Relaxed surfaces of Ti13LiAl26 (Pmmm)

Miller indices refer to the conventional cell with roughly a = 4.0 Å, b = 4.0 Å, c = 80.8 Å. A slab's termination, or an adsorbate's site, needn't be the most stable one. Unless it was free, the lattice is the bulk crystal's, which may come from another functional.

A (001) slab (52 Al, 2 Li and 26 Ti atoms, net moment 1.9 μB), relaxed in r2SCAN with the first 70 atoms held:
80
Lattice="3.9486 0 0 0 3.9514 0 0 0 93.5172" pbc="T T F"
Ti 1.974 0 11.55
Al 0 0 13.429
Al 1.974 1.976 13.43
Ti 1.974 0 15.314
Al 0 1.976 15.516
Al 0 0 17.385
Ti 1.974 1.976 17.586
Al 1.974 0 19.47
Al 0 1.976 19.47
Ti 1.974 1.976 21.355
Al 0 0 21.554
Al 1.974 0 23.424
Ti 0 1.976 23.622
Al 0 0 25.507
Al 1.974 1.976 25.507
Ti 0 1.976 27.391
Al 1.974 0 27.591
Al 1.974 1.976 29.461
Ti 0 0 29.662
Al 1.974 0 31.545
Al 0 1.976 31.545
Ti 0 0 33.43
Al 1.974 1.976 33.629
Al 0 1.976 35.5
Ti 1.974 0 35.7
Al 0 0 37.583
Al 1.974 1.976 37.584
Ti 1.974 0 39.466
Al 0 1.976 39.667
Al 0 0 41.537
Ti 1.974 1.976 41.735
Al 1.974 0 43.624
Al 0 1.976 43.624
Ti 1.974 1.976 45.513
Al 0 0 45.711
Al 0 1.976 47.58
Ti 1.974 0 47.782
Al 0 0 49.664
Al 1.974 1.976 49.664
Ti 1.974 0 51.548
Al 0 1.976 51.748
Al 1.974 1.976 53.618
Ti 0 0 53.817
Al 1.974 0 55.703
Al 0 1.976 55.703
Ti 0 0 57.585
Al 1.974 1.976 57.787
Al 1.974 0 59.657
Ti 0 1.976 59.857
Al 0 0 61.74
Al 1.974 1.976 61.741
Ti 0 1.976 63.625
Al 1.974 0 63.824
Al 0 0 65.694
Ti 1.974 1.976 65.892
Al 1.974 0 67.778
Al 0 1.976 67.778
Ti 1.974 1.976 69.661
Al 0 0 69.862
Al 0 1.976 71.731
Ti 1.974 0 71.934
Al 0 0 73.819
Al 1.974 1.976 73.818
Ti 1.974 0 75.698
Al 0 1.976 75.908
Al 1.974 1.976 77.779
Ti 0 0 77.971
Al 1.974 0 79.894
Al 0 1.976 79.898
Li 0 0 81.775
Al 0 1.976 7.348
Al 1.974 0 7.353
Ti 0 0 9.294
Al 1.974 1.976 9.436
Al 0 1.976 11.332
Al 1.974 1.976 81.91
Ti 1.974 0 83.989
Ti 0 1.976 83.999
Al 1.974 1.976 85.886
Li 0 0 86.334
